Relaxed structures: Au10In3 with Cu on 2 of 20 Au sites and Sb on 1 of 6 In sites

The cell and atoms relaxed within their starting symmetry. The learned potential PET-MAD chose the sites of any additives.

The crystal (Au18Cu2In5Sb), relaxed in r2SCAN:
{"group": "Pm", "cell": {"a": 10.597, "b": 4.739, "c": 10.633, "beta": 118.17}, "sites": [["Au", "1a", 0.069, 0, 0.1959], ["Au", "1a", 0.1389, 0, 0.9701], ["Au", "1a", 0.2124, 0, 0.719], ["Au", "1a", 0.4363, 0, 0.0165], ["Au", "1a", 0.5153, 0, 0.7857], ["Au", "1a", 0.5657, 0, 0.5483], ["Au", "1a", 0.6613, 0, 0.3222], ["Au", "1a", 0.8249, 0, 0.8797], ["Au", "1a", 0.9902, 0, 0.4182], ["Au", "1b", 0.0206, 0.5, 0.5967], ["Au", "1b", 0.3351, 0.5, 0.658], ["Au", "1b", 0.3893, 0.5, 0.4209], ["Au", "1b", 0.4659, 0.5, 0.1911], ["Au", "1b", 0.5681, 0.5, 0.9701], ["Au", "1b", 0.6986, 0.5, 0.4938], ["Au", "1b", 0.7939, 0.5, 0.2798], ["Au", "1b", 0.8851, 0.5, 0.0633], ["Au", "1b", 0.97, 0.5, 0.8481], ["Cu", "1a", 0.2876, 0, 0.5018], ["Cu", "1b", 0.1739, 0.5, 0.1302], ["In", "1a", 0.357, 0, 0.2556], ["In", "1a", 0.745, 0, 0.1044], ["In", "1b", 0.1061, 0.5, 0.3676], ["In", "1b", 0.2578, 0.5, 0.8921], ["In", "1b", 0.6501, 0.5, 0.7394], ["Sb", "1a", 0.8819, 0, 0.6313]]}
